Relaxed point defects in GeSe2O6 (Pa-3)

Each is one defect in a periodic cell, named by the atoms that it adds and removes. Nearby atoms may have rearranged, and its site needn't be the most stable one. Unless it was free, the lattice is the bulk crystal's, which may come from another functional.

As in place of one Se atom (AsGe8O48Se15, charge -1), relaxed in r2SCAN+rVV10:
72
Lattice="7.747 7.747 0 7.747 0 -7.747 0 7.747 -7.747" pbc="T T T"
Ge 7.773 7.775 -15.467
Ge 11.629 11.629 -15.456
O 11.575 11.318 -13.658
O 7.913 7.548 -13.601
As 10.298 10.27 -12.956
O 9.588 11.547 -11.918
O 7.875 5.725 -11.808
O 9.76 7.44 -11.792
O 11.35 9.585 -11.668
Ge 11.632 7.785 -11.611
Ge 7.789 11.628 -11.613
O 11.929 13.631 -11.535
O 5.723 8.022 -11.421
O 7.592 9.761 -11.435
O 13.63 11.732 -11.279
Se 5.173 5.203 -10.307
Se 6.47 9.099 -10.314
Se 14.243 9.072 -10.303
O 8.083 3.977 -9.772
O 3.601 7.813 -9.767
O 11.365 7.788 -9.73
O 8.001 11.783 -9.72
O 7.565 7.963 -9.626
O 11.703 11.965 -9.607
Se 10.305 8.984 -9.097
Se 9.092 5.163 -9.039
Se 9.059 12.913 -9.003
O 3.754 9.755 -8.104
O 11.451 9.75 -8.072
O 7.898 5.866 -8.021
O 9.605 7.95 -7.898
O 1.894 7.957 -7.87
O 7.921 13.642 -7.939
O 9.761 4.118 -7.848
Ge 7.739 7.739 -7.759
Ge 11.614 11.611 -7.756
O 9.747 11.827 -7.844
O 5.73 3.64 -7.67
O 5.762 11.394 -7.696
O 5.869 7.507 -7.622
O 13.645 7.592 -7.586
O 7.611 1.9 -7.505
O 11.826 5.775 -7.499
O 7.576 9.605 -7.513
O 4.014 5.724 -7.411
Se 6.426 2.597 -6.473
Se 6.384 10.327 -6.496
Se 5.195 6.474 -6.416
Se 12.943 6.506 -6.44
O 3.777 3.522 -5.896
O 7.895 7.511 -5.894
O 7.394 3.793 -5.74
O 4.157 7.659 -5.733
O 11.858 7.658 -5.747
O 7.413 11.483 -5.744
Se 1.265 6.413 -5.172
Se 8.987 6.381 -5.18
Se 10.308 10.278 -5.202
O 1.85 3.746 -4.225
O 9.749 7.478 -4.103
O 3.554 1.852 -3.973
O 7.849 5.764 -4.047
Ge 11.609 7.737 -3.881
Ge 7.735 11.611 -3.884
O 4.182 5.896 -3.784
O 7.59 9.747 -3.713
O 5.772 7.947 -3.609
O 5.896 3.987 -3.544
Se 5.175 5.197 -2.562
O 3.962 4.207 -1.852
O 7.632 7.989 -1.846
Se 2.565 1.26 -1.316

As in place of one Se atom (AsGe8O48Se15, charge +1), loosely relaxed in r2SCAN+rVV10:
72
Lattice="7.747 7.747 0 7.747 0 -7.747 0 7.747 -7.747" pbc="T T T"
O 11.054 11.859 -13.677
O 7.89 7.564 -13.618
As 10.876 10.872 -12.369
O 11.858 9.569 -12.186
O 9.772 7.69 -11.873
O 8.056 5.722 -11.826
O 13.594 11.97 -11.601
O 5.704 7.809 -11.404
O 7.347 9.778 -11.442
O 9.569 11.067 -11.385
O 11.641 13.591 -11.267
Se 5.174 5.171 -10.319
Se 6.357 8.972 -10.301
O 7.813 4.09 -9.788
O 3.663 8.05 -9.772
O 11.433 8.172 -9.823
O 7.746 11.874 -9.766
O 7.552 7.915 -9.653
O 11.976 11.636 -9.643
Se 8.975 5.195 -9.138
Se 8.952 12.934 -9.089
Se 10.241 9.088 -8.993
O 9.777 4.049 -8.148
O 9.734 11.775 -8.106
O 9.601 7.864 -7.967
O 7.918 5.841 -7.941
O 1.874 7.895 -7.927
O 7.917 13.613 -7.895
O 11.876 5.729 -7.751
Ge 7.717 7.714 -7.783
O 11.35 9.737 -7.84
O 3.624 9.769 -7.806
Ge 7.747 0.003 -7.744
O 4.092 5.704 -7.686
Ge 11.597 11.593 -7.747
O 7.565 1.878 -7.599
O 5.845 7.55 -7.579
O 13.611 7.6 -7.576
O 7.525 9.599 -7.633
O 5.723 3.67 -7.437
O 5.666 11.43 -7.314
Se 5.196 6.355 -6.523
Se 12.936 6.403 -6.543
Se 6.507 2.539 -6.416
Se 6.504 10.238 -6.406
O 3.49 3.829 -5.896
O 7.863 7.529 -5.898
O 11.775 7.385 -5.761
O 7.651 11.349 -5.751
O 7.684 3.624 -5.723
O 4.056 7.346 -5.713
Se 9.086 6.503 -5.256
Se 1.328 6.512 -5.207
Se 10.307 10.307 -5.189
O 3.826 1.851 -4.26
O 8.169 5.671 -4.066
O 9.741 7.652 -4.146
O 1.854 3.49 -3.921
Ge 7.647 3.879 -3.88
O 5.839 4.312 -3.907
Ge 3.868 7.648 -3.866
Ge 11.594 7.745 -3.898
Ge 7.747 11.596 -3.898
O 7.39 9.732 -3.714
O 5.731 7.747 -3.619
O 3.84 5.841 -3.432
Se 5.173 5.171 -2.572
Se 6.402 8.955 -2.555
O 4.313 3.837 -1.905
O 7.598 7.919 -1.881
Se 2.54 1.329 -1.236
Ge 3.878 3.866 -0.099

As in place of one Se atom (AsGe8O48Se15, atomic moments summing to 0.8 μB), loosely relaxed in r2SCAN+rVV10:
72
Lattice="7.747 7.747 0 7.747 0 -7.747 0 7.747 -7.747" pbc="T T T"
Ge 7.76 7.764 -15.476
O 11.56 11.378 -13.658
O 7.898 7.532 -13.608
As 10.445 10.408 -12.809
O 9.57 11.521 -11.854
O 7.928 5.739 -11.771
O 9.76 7.548 -11.847
O 11.425 9.587 -11.673
O 7.564 9.762 -11.454
O 11.861 13.628 -11.501
O 5.729 7.966 -11.41
O 13.624 11.777 -11.343
Se 5.161 5.202 -10.309
Se 6.466 9.065 -10.32
Se 14.225 9.057 -10.308
O 3.621 7.85 -9.753
O 8.016 3.987 -9.75
O 11.376 7.809 -9.734
O 7.964 11.773 -9.735
O 7.586 7.958 -9.626
O 11.729 11.904 -9.613
Se 10.309 8.98 -9.054
Se 9.052 5.149 -9.023
Se 2.569 9.018 -9.043
Se 9.041 12.903 -9.02
O 7.888 5.86 -7.979
O 11.453 9.736 -8.027
O 3.73 9.755 -8.023
O 9.754 4.083 -7.856
O 9.609 7.927 -7.883
O 1.887 7.962 -7.861
O 9.736 11.807 -7.878
O 7.914 13.632 -7.95
Ge 7.733 7.739 -7.756
Ge 11.608 11.612 -7.753
O 5.758 11.424 -7.662
O 5.733 3.664 -7.636
O 5.859 7.542 -7.622
O 13.63 7.58 -7.596
O 7.604 1.893 -7.495
O 4.01 5.742 -7.471
O 11.805 5.76 -7.522
O 7.588 9.618 -7.532
Se 6.427 2.599 -6.463
Se 12.929 6.493 -6.456
Se 6.432 10.344 -6.493
Se 5.175 6.478 -6.45
O 3.748 3.577 -5.893
O 7.875 7.527 -5.884
O 7.471 11.493 -5.751
O 7.458 3.761 -5.736
O 4.129 7.647 -5.735
O 11.84 7.627 -5.75
Se 1.275 6.431 -5.168
Se 8.987 6.425 -5.175
Se 10.317 10.288 -5.188
O 1.854 3.717 -4.162
O 9.735 7.532 -4.102
O 3.613 1.86 -3.996
O 7.881 5.759 -4.026
Ge 7.712 3.887 -3.865
Ge 3.885 7.727 -3.862
Ge 11.606 7.745 -3.878
Ge 7.741 11.615 -3.877
O 4.11 5.866 -3.774
O 7.549 9.748 -3.728
O 5.854 4.002 -3.597
O 5.755 7.911 -3.612
Se 5.146 5.186 -2.576
O 3.961 4.157 -1.877
O 7.626 7.989 -1.853
Ge 3.881 3.883 -0.019
